Relaxed structures: Na4In4As3P

In Na4In4As3P, every In atom was replaced by Al, Ga or Tl. Each began in the structure of Na4In4As3P, and the atoms and the lattice relaxed within its symmetry.

Na4In4As3P (P1), relaxed in r2SCAN:
12
Lattice="-5.186 2.101 -0.0067 5.1861 6.3032 0.008 -3.7426 -2.1022 -7.3015" pbc="T T T"
In -5.073 -0.03 -6.839
In -5.088 4.229 -6.843
P -0.8 4.202 -5.512
As -5.95 2.097 -5.427
Na -2.92 2.122 -4.813
Na -2.965 6.282 -4.826
Na -0.804 4.21 -2.574
Na -0.786 -0.007 -2.467
As -2.943 2.103 -1.847
As 2.201 4.201 -1.836
In 1.341 2.09 -0.408
In 1.332 6.314 -0.408

Na4Al4As3P (P1), relaxed in PBEsol:
12
Lattice="-4.8721 1.9686 -0.0196 4.8715 5.9042 0.0227 -3.5344 -1.9706 -7.1203" pbc="T T T"
Al -4.796 -0.045 -6.757
Al -4.816 3.976 -6.754
P -0.738 3.938 -5.487
As -5.558 1.959 -5.426
Na -2.75 1.981 -4.684
Na -2.821 5.888 -4.704
Na -0.765 3.958 -2.504
Na -0.734 -0.019 -2.428
As -2.795 1.968 -1.693
As 2.017 3.937 -1.652
Al 1.276 1.947 -0.313
Al 1.27 5.924 -0.301

Na4Ga4As3P (P1), relaxed in PBEsol:
12
Lattice="-4.8387 1.9749 -0.0471 4.8407 5.9293 0.0513 -3.5497 -1.9805 -7.1111" pbc="T T T"
Ga -4.747 -0.041 -6.748
Ga -4.758 3.981 -6.743
P -0.744 3.953 -5.486
As -5.55 1.964 -5.442
Na -2.747 1.995 -4.685
Na -2.811 5.905 -4.708
Na -0.777 3.97 -2.506
Na -0.758 -0.018 -2.413
As -2.801 1.979 -1.682
As 1.993 3.95 -1.619
Ga 1.205 1.963 -0.309
Ga 1.209 5.941 -0.299

Na4Tl4As3P (P1), relaxed in PBEsol:
12
Lattice="-5.2017 2.1608 -0.0296 5.2 6.4779 0.0297 -3.7858 -2.1592 -7.3528" pbc="T T T"
Tl -5.128 -0.019 -6.83
Tl -5.142 4.341 -6.834
P -0.843 4.321 -5.479
As -6.021 2.159 -5.402
Na -2.972 2.196 -4.891
Na -3.019 6.447 -4.909
Na -0.795 4.327 -2.571
Na -0.78 -0.006 -2.428
As -2.947 2.161 -1.935
As 2.22 4.316 -1.907
Tl 1.356 2.153 -0.463
Tl 1.346 6.482 -0.467

Na4Al4As3P (P1), held on the lattice of Na4In4As3P, relaxed in r2SCAN:
12
Lattice="-5.1856 2.1017 -0.0066 5.1848 6.3028 0.0082 -3.7418 -2.1021 -7.3012" pbc="T T T"
Al -5.086 -0.047 -6.944
Al -5.091 4.246 -6.939
P -0.716 4.203 -5.753
As -5.875 2.097 -5.666
Na -2.945 6.298 -4.863
Na -2.89 2.109 -4.843
Na -0.824 -0.008 -2.478
Na -0.843 4.211 -2.495
As -3.025 2.103 -1.617
As 2.126 4.199 -1.594
Al 1.349 2.087 -0.308
Al 1.363 6.316 -0.297

Na4Al4As3P (P1), held on the lattice of Na4In4As3P, relaxed in PBEsol:
12
Lattice="-5.1596 2.0872 -0.002 5.1601 6.2626 0.0032 -3.717 -2.0887 -7.2734" pbc="T T T"
Al -5.054 -0.048 -6.916
Al -5.061 4.22 -6.911
P -0.705 4.176 -5.718
As -5.831 2.083 -5.629
Na -2.866 2.096 -4.823
Na -2.93 6.257 -4.843
Na -0.815 -0.01 -2.469
Na -0.835 4.185 -2.5
As -3.011 2.088 -1.622
As 2.109 4.173 -1.601
Al 1.344 2.072 -0.306
Al 1.355 6.277 -0.295
